Relaxed structures: I4/mmm In(110) on P63/mmc Tc(0001)

3 cells of In(110) on 5 of Tc(0001), with [001] along [1-100]; the film is strained by +0.3% and −2.6% in the plane and +2.8% along its normal. The learned potential PET-MAD placed the film on the substrate, for up to three pairs of terminations. DFT then relaxed up to 6 Å on each side of the interface, with the rest of the substrate held and the rest of the film rigid, and the same atoms of each slab alone.

The interface (In15Tc30), relaxed in r2SCAN+rVV10:
45
Lattice="0 4.7343 0 -6.8333 -2.3671 0 0 0 35.84" pbc="T T F"
Tc -6.828 -0.786 6.654
Tc -4.095 -0.786 6.654
Tc -5.462 1.581 6.654
Tc -2.728 1.581 6.654
Tc -1.361 3.948 6.654
Tc -5.461 -1.572 8.751
Tc -6.828 0.795 8.751
Tc -4.094 0.795 8.751
Tc -1.361 0.795 8.751
Tc -2.728 3.162 8.751
Tc -6.832 -0.791 10.959
Tc -4.099 -0.791 10.959
Tc -5.466 1.576 10.959
Tc -2.732 1.576 10.959
Tc -1.366 3.943 10.959
Tc -5.455 -1.595 13.078
Tc -6.82 0.771 13.079
Tc -4.087 0.769 13.07
Tc -1.354 0.766 13.08
Tc -2.723 3.132 13.077
Tc -4.146 -0.784 15.369
Tc -5.503 1.566 15.358
Tc -2.776 1.609 15.369
Tc -0.031 1.581 15.362
Tc -1.404 3.974 15.367
Tc -5.493 -1.601 17.428
Tc -4.136 0.785 17.435
Tc -1.404 0.823 17.437
Tc -0.017 3.15 17.434
Tc -2.76 3.191 17.434
In -5.45 -0.212 19.834
In -3.067 1.837 19.859
In -0.917 4.26 19.855
In -3.156 -0.447 22.15
In -5.426 2.068 22.094
In -0.842 1.944 22.161
In -5.426 -0.435 24.585
In -3.148 1.932 24.585
In -0.871 4.299 24.585
In -3.149 -0.441 26.948
In -5.426 1.926 26.948
In -0.871 1.926 26.948
In -5.426 -0.436 29.331
In -3.148 1.931 29.331
In -0.87 4.298 29.331

The strained slab of I4/mmm In(110) alone (In15), relaxed in r2SCAN+rVV10:
15
Lattice="0 4.7343 0 -6.8333 -2.3671 0 0 0 23.04" pbc="T T F"
In -5.42 -0.355 6.791
In -3.142 2.012 6.791
In -0.865 4.379 6.791
In -3.143 -0.357 9.136
In -5.42 2.01 9.136
In -0.865 2.01 9.136
In -5.42 -0.356 11.52
In -3.142 2.011 11.52
In -0.864 4.378 11.52
In -3.142 -0.362 13.883
In -5.42 2.005 13.883
In -0.864 2.005 13.883
In -5.419 -0.358 16.266
In -3.142 2.01 16.266
In -0.864 4.377 16.266
